Relaxed structures: P4mm PbTiO3(100) on F-43m ScPtSb(100)

5 cells of PbTiO3(100) on 4 of ScPtSb(100), with [012] along [01-1]; the film is strained by +2.9% and −3.0% in the plane and +0.1% along its normal. The learned potential PET-MAD placed the film on the substrate, for up to three pairs of terminations. DFT then relaxed up to 6 Å on each side of the interface, with the rest of the substrate held and the rest of the film rigid, and the same atoms of each slab alone.

The strained slab of P4mm PbTiO3(100) alone (75 O, 25 Pb and 25 Ti atoms), relaxed in r2SCAN+rVV10:
125
Lattice="0 8.9639 0 -8.9639 0 0 0 0 30.72" pbc="T T F"
O -6.377 4.197 6.627
O -0.121 5.125 6.649
O -8.182 7.836 6.61
O -1.92 8.683 6.623
O -4.647 0.604 6.734
O -7.263 1.543 6.715
O -0.977 2.446 6.677
O -3.652 3.25 6.702
O -2.876 5.993 6.705
O -5.505 6.916 6.684
Ti -2.635 1.712 6.808
Ti -8.117 3.571 6.816
Ti -4.632 5.356 6.805
Ti -0.868 7.151 6.787
Ti -6.39 8.917 6.827
Pb -5.375 2.635 8.309
Pb -1.901 4.508 8.322
Pb -3.618 8.034 8.299
O -2.734 1.498 8.613
O -8.165 3.356 8.611
O -4.643 5.107 8.614
O -0.966 6.943 8.588
O -6.446 8.675 8.636
Pb -0.017 0.959 8.653
Pb -7.229 6.309 8.707
O -5.497 6.909 10.55
Ti -6.3 0.013 10.607
O -4.578 0.657 10.593
O -7.285 1.534 10.55
Ti -2.757 1.8 10.593
O -0.98 2.411 10.58
O -3.669 3.344 10.562
Ti -8.117 3.605 10.61
O -6.384 4.25 10.617
O -0.084 5.141 10.565
Ti -4.528 5.367 10.592
O -2.79 6.028 10.583
Ti -0.99 7.164 10.601
O -8.169 7.783 10.576
O -1.87 8.718 10.584
Pb -0.132 1.044 12.51
O -2.758 1.482 12.514
Pb -5.51 2.837 12.51
O -8.136 3.275 12.514
Pb -1.924 4.63 12.51
O -4.551 5.068 12.514
Pb -7.303 6.422 12.51
O -0.965 6.86 12.514
Pb -3.717 8.215 12.51
O -6.343 8.653 12.514
O -4.551 0.609 14.461
O -7.271 1.521 14.462
Ti -2.771 1.792 14.458
O -0.966 2.402 14.461
O -3.686 3.313 14.462
Ti -8.149 3.584 14.458
O -6.344 4.194 14.461
O -0.1 5.106 14.462
Ti -4.564 5.377 14.458
O -2.759 5.987 14.461
O -5.478 6.899 14.462
Ti -0.978 7.17 14.458
O -8.137 7.78 14.461
O -1.893 8.692 14.462
Ti -6.356 8.963 14.458
Pb -0.132 1.044 16.41
O -2.758 1.482 16.413
Pb -5.51 2.837 16.41
O -8.136 3.275 16.413
Pb -1.924 4.63 16.41
O -4.551 5.068 16.413
Pb -7.303 6.422 16.41
O -0.965 6.86 16.413
Pb -3.717 8.215 16.41
O -6.343 8.653 16.413
O -4.551 0.609 18.36
O -7.271 1.521 18.361
Ti -2.771 1.792 18.358
O -0.966 2.402 18.36
O -3.686 3.313 18.361
Ti -8.149 3.584 18.358
O -6.344 4.194 18.36
O -0.1 5.106 18.361
Ti -4.564 5.377 18.358
O -2.759 5.987 18.36
O -5.478 6.899 18.361
Ti -0.978 7.17 18.358
O -8.137 7.78 18.36
O -1.893 8.692 18.361
Ti -6.356 8.963 18.358
Pb -0.061 1.043 20.256
O -2.788 1.473 20.288
Pb -5.439 2.835 20.256
O -8.166 3.266 20.288
Pb -1.853 4.628 20.256
O -4.581 5.059 20.288
Pb -7.232 6.421 20.256
O -0.995 6.851 20.288
Pb -3.646 8.214 20.256
O -6.374 8.644 20.288
O -4.547 0.586 22.269
O -7.332 1.518 22.279
Ti -2.736 1.776 22.299
O -0.961 2.378 22.269
O -3.746 3.311 22.279
Ti -8.114 3.568 22.299
O -6.34 4.171 22.269
O -0.161 5.104 22.279
Ti -4.529 5.361 22.299
O -2.754 5.964 22.269
O -5.539 6.897 22.279
Ti -0.943 7.154 22.299
O -8.133 7.757 22.269
O -1.954 8.689 22.279
Ti -6.321 8.947 22.299
Pb -8.921 1.148 24.077
O -2.812 1.484 24.137
Pb -5.335 2.941 24.077
O -8.191 3.276 24.137
Pb -1.75 4.733 24.077
O -4.605 5.069 24.137
Pb -7.128 6.526 24.077
O -1.02 6.862 24.137
Pb -3.543 8.319 24.077
O -6.398 8.655 24.137

The interface (75 O, 25 Pb, 28 Pt, 28 Sb, 28 Sc and 25 Ti atoms), relaxed in r2SCAN+rVV10:
209
Lattice="0 8.9639 0 -8.9639 0 0 0 0 56" pbc="T T F"
Pt -2.237 4.48 7.523
Pt -6.719 8.962 7.523
Sb -2.239 2.065 8.52
Sb -6.719 2.415 8.515
Sb -6.721 6.547 8.52
Sb -2.237 6.897 8.515
Sc -4.448 0.001 8.703
Sc -0.029 0.002 8.701
Sc -8.93 4.483 8.703
Sc -4.511 4.484 8.701
Pt -8.961 2.242 10.221
Pt -4.48 2.243 10.222
Pt -8.962 6.724 10.222
Pt -4.479 6.724 10.221
Sb -8.958 0.001 11.803
Sb -4.483 0.001 11.803
Sc -6.719 2.247 11.782
Sc -2.237 2.239 11.781
Sb -4.476 4.483 11.803
Sb -0.001 4.483 11.803
Sc -6.719 6.721 11.781
Sc -2.237 6.729 11.782
Pt -6.723 0 13.369
Pt -2.241 0 13.369
Pt -6.723 4.482 13.369
Pt -2.241 4.482 13.369
Sc -4.482 0 14.953
Sc 0 0 14.953
Sb -6.723 2.241 14.953
Sb -2.241 2.241 14.953
Sc -4.482 4.482 14.953
Sc 0 4.482 14.953
Sb -6.723 6.723 14.953
Sb -2.241 6.723 14.953
Pt -4.482 2.241 16.538
Pt 0 2.241 16.538
Pt -4.482 6.723 16.538
Pt 0 6.723 16.538
Sb -4.482 0 18.122
Sb 0 0 18.122
Sc -6.723 2.241 18.122
Sc -2.241 2.241 18.122
Sb -4.482 4.482 18.122
Sb 0 4.482 18.122
Sc -6.723 6.723 18.122
Sc -2.241 6.723 18.122
Pt -6.723 0 19.707
Pt -2.241 0 19.707
Pt -6.723 4.482 19.707
Pt -2.241 4.482 19.707
Sc -4.482 0 21.292
Sc 0 0 21.292
Sb -6.723 2.241 21.292
Sb -2.241 2.241 21.292
Sc -4.482 4.482 21.292
Sc 0 4.482 21.292
Sb -6.723 6.723 21.292
Sb -2.241 6.723 21.292
Pt -4.482 2.241 22.876
Pt 0 2.241 22.876
Pt -4.482 6.723 22.876
Pt 0 6.723 22.876
Sb -8.96 4.481 24.445
Sb -8.958 8.96 24.439
Sb -4.478 8.962 24.443
Sc -6.726 2.236 24.464
Sc -2.236 2.241 24.465
Sb -4.48 4.478 24.451
Sc -6.714 6.715 24.473
Sc -2.245 6.716 24.462
Pt -2.232 0.005 26
Pt -6.717 4.461 26.012
Pt -2.239 4.472 26.01
Pt -6.717 8.963 26.01
Sc -8.941 0.047 27.559
Sc -4.481 0.013 27.562
Sc -4.477 4.402 27.591
Sc -8.958 4.502 27.572
Sb -2.067 6.734 27.644
Sb -6.619 2.232 27.688
Sb -2.329 2.221 27.685
Sb -6.865 6.702 27.69
Pt -4.438 6.697 28.811
Pt -8.926 2.323 29.018
Pb -7.058 3.744 30.934
O -0.444 3.381 30.964
O -4.002 4.888 30.954
Pb -1.904 5.932 30.954
Pb -0.031 0.232 31.125
O -5.754 1.564 31.055
Pb -3.536 2.314 31.105
O -7.703 7.056 31.084
Pb -5.536 7.714 31.148
O -2.158 8.474 31.051
O -1.288 1.414 32.824
O -7.624 2.426 32.846
Ti -0.7 3.234 32.831
O -5.853 6.002 32.81
O -4.039 0.589 32.892
Ti -6.058 1.44 32.913
O -2.29 4.118 32.918
Ti -4.296 4.997 32.853
Ti -7.907 6.713 32.919
O -3.149 6.762 32.891
Ti -2.511 8.554 32.894
O -4.915 3.239 32.962
O -8.573 5.024 32.967
O -0.468 7.781 33
O -6.706 8.656 32.962
Pb -8.939 0.544 34.873
O -5.789 1.471 34.886
Pb -3.529 2.356 34.907
O -0.422 3.209 34.865
Pb -7.149 4.098 34.896
O -4.026 5.039 34.864
Pb -1.767 5.89 34.874
O -7.554 6.814 34.883
Pb -5.339 7.705 34.918
O -2.224 8.621 34.873
O -4.038 0.556 36.806
Ti -6.101 1.435 36.802
O -1.333 1.422 36.805
O -7.623 2.349 36.806
O -4.919 3.215 36.805
Ti -0.723 3.227 36.802
O -2.245 4.142 36.806
O -8.504 5.008 36.805
Ti -4.309 5.02 36.802
O -5.831 5.935 36.806
Ti -7.894 6.813 36.802
O -3.126 6.801 36.805
O -0.452 7.728 36.806
O -6.712 8.593 36.805
Ti -2.516 8.606 36.802
Pb -8.94 0.588 38.754
O -5.792 1.422 38.757
Pb -3.561 2.381 38.754
O -0.414 3.215 38.757
Pb -7.147 4.174 38.754
O -3.999 5.007 38.757
Pb -1.768 5.966 38.754
O -7.585 6.8 38.757
Pb -5.354 7.759 38.754
O -2.206 8.593 38.757
O -4.038 0.556 40.705
Ti -6.101 1.435 40.702
O -1.333 1.422 40.704
O -7.623 2.349 40.705
O -4.919 3.215 40.704
Ti -0.723 3.227 40.702
O -2.245 4.142 40.705
O -8.504 5.008 40.704
Ti -4.309 5.02 40.702
O -5.831 5.935 40.705
Ti -7.894 6.813 40.702
O -3.126 6.801 40.704
O -0.452 7.728 40.705
O -6.712 8.593 40.704
Ti -2.516 8.606 40.702
Pb -8.94 0.588 42.653
O -5.792 1.422 42.656
Pb -3.561 2.381 42.653
O -0.414 3.215 42.656
Pb -7.147 4.174 42.653
O -3.999 5.007 42.656
Pb -1.768 5.966 42.653
O -7.585 6.8 42.656
Pb -5.354 7.759 42.653
O -2.206 8.593 42.656
O -4.054 0.556 44.601
Ti -6.108 1.408 44.563
O -1.358 1.448 44.575
O -7.639 2.349 44.601
O -4.943 3.241 44.575
Ti -0.73 3.201 44.563
O -2.261 4.142 44.601
O -8.529 5.034 44.575
Ti -4.315 4.993 44.563
O -5.847 5.935 44.601
Ti -7.901 6.786 44.563
O -3.151 6.827 44.575
O -0.468 7.728 44.601
O -6.736 8.62 44.575
Ti -2.523 8.579 44.563
O -5.834 1.464 46.545
O -0.456 3.257 46.545
O -4.041 5.049 46.545
O -7.627 6.842 46.545
O -2.248 8.635 46.545
Pb -8.835 0.484 46.693
Pb -3.457 2.277 46.693
Pb -7.042 4.069 46.693
Pb -1.664 5.862 46.693
Pb -5.25 7.655 46.693
Ti -6.08 1.392 48.35
Ti -0.702 3.185 48.35
Ti -4.287 4.978 48.35
Ti -7.873 6.771 48.35
Ti -2.494 8.563 48.35
O -4.044 0.557 48.484
O -1.364 1.477 48.481
O -7.63 2.35 48.484
O -4.95 3.269 48.481
O -2.251 4.143 48.484
O -8.535 5.062 48.481
O -5.837 5.936 48.484
O -3.157 6.855 48.481
O -0.459 7.728 48.484
O -6.742 8.648 48.481

The strained slab of P4mm PbTiO3(100) alone (75 O, 25 Pb and 25 Ti atoms), relaxed in r2SCAN+rVV10:
125
Lattice="0 8.9639 0 -8.9639 0 0 0 0 30.72" pbc="T T F"
O -5.827 1.569 6.631
O -0.393 3.203 6.632
O -3.984 4.995 6.633
O -7.621 6.918 6.632
O -2.161 8.509 6.631
Pb -0.039 0.299 6.681
Pb -3.681 2.304 6.685
Pb -7.228 3.887 6.671
Pb -1.862 5.806 6.694
Pb -5.475 7.585 6.69
O -4.04 0.588 8.436
Ti -6.072 1.391 8.48
O -1.319 1.371 8.495
O -7.614 2.402 8.523
Ti -0.706 3.145 8.455
O -4.878 3.206 8.53
O -2.236 4.158 8.486
O -8.485 4.984 8.489
Ti -4.283 4.993 8.477
O -5.829 5.993 8.46
Ti -7.874 6.732 8.477
O -3.098 6.76 8.511
O -0.436 7.759 8.532
O -6.673 8.595 8.495
Ti -2.499 8.565 8.454
Pb -8.943 0.495 10.501
O -5.77 1.427 10.481
Pb -3.545 2.322 10.517
O -0.407 3.213 10.482
Pb -7.151 4.079 10.508
O -3.99 5.014 10.481
Pb -1.76 5.896 10.505
O -7.563 6.809 10.48
Pb -5.346 7.689 10.52
O -2.21 8.591 10.478
O -4.03 0.537 12.411
Ti -6.093 1.415 12.407
O -1.325 1.403 12.41
O -7.616 2.33 12.411
O -4.911 3.196 12.41
Ti -0.715 3.208 12.407
O -2.237 4.123 12.411
O -8.496 4.989 12.41
Ti -4.301 5.001 12.407
O -5.823 5.916 12.411
Ti -7.886 6.794 12.407
O -3.118 6.781 12.41
O -0.444 7.708 12.411
O -6.704 8.574 12.41
Ti -2.508 8.586 12.407
Pb -8.932 0.569 14.358
O -5.784 1.402 14.362
Pb -3.553 2.362 14.358
O -0.406 3.195 14.362
Pb -7.139 4.154 14.358
O -3.991 4.988 14.362
Pb -1.76 5.947 14.358
O -7.577 6.781 14.362
Pb -5.346 7.74 14.358
O -2.199 8.573 14.362
O -4.03 0.537 16.31
Ti -6.093 1.415 16.306
O -1.325 1.403 16.309
O -7.616 2.33 16.31
O -4.911 3.196 16.309
Ti -0.715 3.208 16.306
O -2.237 4.123 16.31
O -8.496 4.989 16.309
Ti -4.301 5.001 16.306
O -5.823 5.916 16.31
Ti -7.886 6.794 16.306
O -3.118 6.781 16.309
O -0.444 7.708 16.31
O -6.704 8.574 16.309
Ti -2.508 8.586 16.306
Pb -8.932 0.569 18.258
O -5.784 1.402 18.261
Pb -3.553 2.362 18.258
O -0.406 3.195 18.261
Pb -7.139 4.154 18.258
O -3.991 4.988 18.261
Pb -1.76 5.947 18.258
O -7.577 6.781 18.261
Pb -5.346 7.74 18.258
O -2.199 8.573 18.261
O -4.046 0.537 20.206
Ti -6.1 1.389 20.168
O -1.35 1.429 20.18
O -7.632 2.33 20.206
O -4.935 3.222 20.18
Ti -0.722 3.181 20.168
O -2.253 4.123 20.206
O -8.521 5.015 20.18
Ti -4.307 4.974 20.168
O -5.839 5.916 20.206
Ti -7.893 6.767 20.168
O -3.143 6.807 20.18
O -0.461 7.708 20.206
O -6.728 8.6 20.18
Ti -2.515 8.56 20.168
O -5.826 1.444 22.15
O -0.448 3.237 22.15
O -4.033 5.03 22.15
O -7.619 6.823 22.15
O -2.241 8.616 22.15
Pb -8.827 0.465 22.297
Pb -3.449 2.257 22.297
Pb -7.035 4.05 22.297
Pb -1.656 5.843 22.297
Pb -5.242 7.636 22.297
Ti -6.072 1.373 23.955
Ti -0.694 3.166 23.955
Ti -4.279 4.959 23.955
Ti -7.865 6.751 23.955
Ti -2.486 8.544 23.955
O -4.036 0.538 24.089
O -1.356 1.457 24.086
O -7.622 2.331 24.089
O -4.942 3.25 24.086
O -2.244 4.123 24.089
O -8.527 5.043 24.086
O -5.829 5.916 24.089
O -3.149 6.836 24.086
O -0.451 7.709 24.089
O -6.734 8.628 24.086
